Relaxed crystal structures

Ta4V3 (P6/mmm), relaxed in r2SCAN:
{"group": "P6/mmm", "cell": {"a": 4.967, "c": 5.294}, "sites": [["Ta", "2c", "1/3", "2/3", 0], ["Ta", "2e", 0, 0, 0.243], ["V", "3g", 0.5, 0, 0.5]]}

Ta2V3Si (P63/mmc), relaxed in r2SCAN:
{"group": "P6_3/mmc", "cell": {"a": 4.915, "c": 8.349}, "sites": [["Ta", "4f", "1/3", "2/3", 0.5616], ["Si", "2a", 0, 0, 0], ["V", "6h", 0.1708, 0.3416, 0.25]]}

TaVN (P3m1), relaxed in r2SCAN:
{"group": "P3m1", "cell": {"a": 2.992, "c": 4.634}, "sites": [["N", "1a", 0, 0, 0], ["Ta", "1b", "1/3", "2/3", 0.2772], ["V", "1c", "2/3", "1/3", 0.7741]]}

TaVSi (P-62m), relaxed in r2SCAN:
{"group": "P-62m", "cell": {"a": 6.69, "c": 3.405}, "sites": [["Ta", "3g", 0.5926, 0, 0.5], ["V", "3f", 0.2544, 0, 0], ["Si", "2c", "1/3", "2/3", 0], ["Si", "1b", 0, 0, 0.5]]}

TaVP (Pnma), relaxed in r2SCAN:
{"group": "Pnma", "cell": {"a": 6.378, "b": 3.386, "c": 7.662}, "sites": [["Ta", "4c", 0.0377, 0.25, 0.6669], ["V", "4c", 0.1377, 0.25, 0.0577], ["P", "4c", 0.7615, 0.25, 0.1406]]}

TaVSi (Pnma), relaxed in r2SCAN:
{"group": "Pnma", "cell": {"a": 6.529, "b": 3.378, "c": 7.874}, "sites": [["Ta", "4c", 0.0463, 0.25, 0.6672], ["V", "4c", 0.13, 0.25, 0.0607], ["Si", "4c", 0.7535, 0.25, 0.1382]]}

Ta3V2B2 (Cmmm), relaxed in r2SCAN:
{"group": "Cmmm", "cell": {"a": 3.113, "b": 18.015, "c": 3.222}, "sites": [["Ta", "2a", 0, 0, 0], ["Ta", "4i", 0, 0.1774, 0], ["V", "4j", 0, 0.414, 0.5], ["B", "4j", 0, 0.2782, 0.5]]}

TaVBe (Imma), relaxed in r2SCAN:
{"group": "Imma", "cell": {"a": 4.915, "b": 4.606, "c": 7.065}, "sites": [["Ta", "4e", 0, 0.25, 0.1277], ["V", "4b", 0, 0, 0.5], ["Be", "4d", 0.25, 0.25, 0.75]]}

TaVCr (Imma), relaxed in r2SCAN:
{"group": "Imma", "cell": {"a": 4.905, "b": 5.009, "c": 6.976}, "sites": [["Ta", "4e", 0, 0.25, 0.1238], ["V", "4b", 0, 0, 0.5], ["Cr", "4d", 0.25, 0.25, 0.75]]}

Ta4V5Cr3 (P-6m2), relaxed in r2SCAN:
{"group": "P-6m2", "cell": {"a": 4.98, "c": 8.081}, "sites": [["Ta", "2h", "1/3", "2/3", 0.3162], ["Ta", "2i", "2/3", "1/3", 0.1947], ["V", "2g", 0, 0, 0.2574], ["V", "3j", 0.1684, 0.8316, 0], ["Cr", "3k", 0.8296, 0.1704, 0.5]]}
